Relaxed crystal structures

AuTeI (P21/c), relaxed in PBE:
{"group": "P2_1/c", "cell": {"a": 8.014, "b": 7.916, "c": 7.409, "beta": 105.74}, "sites": [["Au", "4e", 0.0414, 0.1326, 0.2682], ["Te", "4e", 0.1478, 0.6424, 0.9858], ["I", "4e", 0.3057, 0.0626, 0.1144]]}

Cs2HfTe3 (C2/m), no spin, relaxed in PBE:
{"group": "C2/m", "cell": {"a": 16.024, "b": 8.157, "c": 11.396, "beta": 124.01}, "sites": [["Cs", "4i", 0.8213, 0, 0.1901], ["Cs", "4i", 0.5876, 0, 0.3715], ["Hf", "4i", 0.117, 0, 0.1768], ["Te", "4i", 0.3016, 0, 0.2243], ["Te", "4i", 0.1193, 0, 0.4142], ["Te", "4g", 0, 0.2597, 0]]}

Cs2Ag2HfTe4 (P42/mcm), no spin, relaxed in PBE:
{"group": "P4_2/mcm", "cell": {"a": 6.656, "c": 15.589}, "sites": [["Cs", "4j", 0.2568, 0.2568, 0.5], ["Ag", "4e", 0, 0.5, 0.25], ["Hf", "2b", 0, 0, 0.25], ["Te", "8o", 0.2369, 0.2369, 0.1462]]}

Cs2Cu2ZrTe4 (P42/mcm), no spin, relaxed in PBE:
{"group": "P4_2/mcm", "cell": {"a": 6.327, "c": 15.681}, "sites": [["Cs", "4j", 0.2488, 0.2488, 0.5], ["Cu", "4e", 0, 0.5, 0.25], ["Zr", "2b", 0, 0, 0.25], ["Te", "8o", 0.257, 0.257, 0.1543]]}

Cs2Ag2TiTe4 (P42/mcm), no spin, relaxed in PBE:
{"group": "P4_2/mcm", "cell": {"a": 6.599, "c": 15.406}, "sites": [["Cs", "4j", 0.2599, 0.2599, 0.5], ["Ag", "4e", 0, 0.5, 0.25], ["Ti", "2b", 0, 0, 0.25], ["Te", "8o", 0.2284, 0.2284, 0.1472]]}

Rb3TaTe4 (I-43m), no spin, relaxed in PBE:
{"group": "I-43m", "cell": {"a": 8.962}, "sites": [["Rb", "6b", 0, 0.5, 0.5], ["Ta", "2a", 0, 0, 0], ["Te", "8c", 0.1701, 0.1701, 0.1701]]}
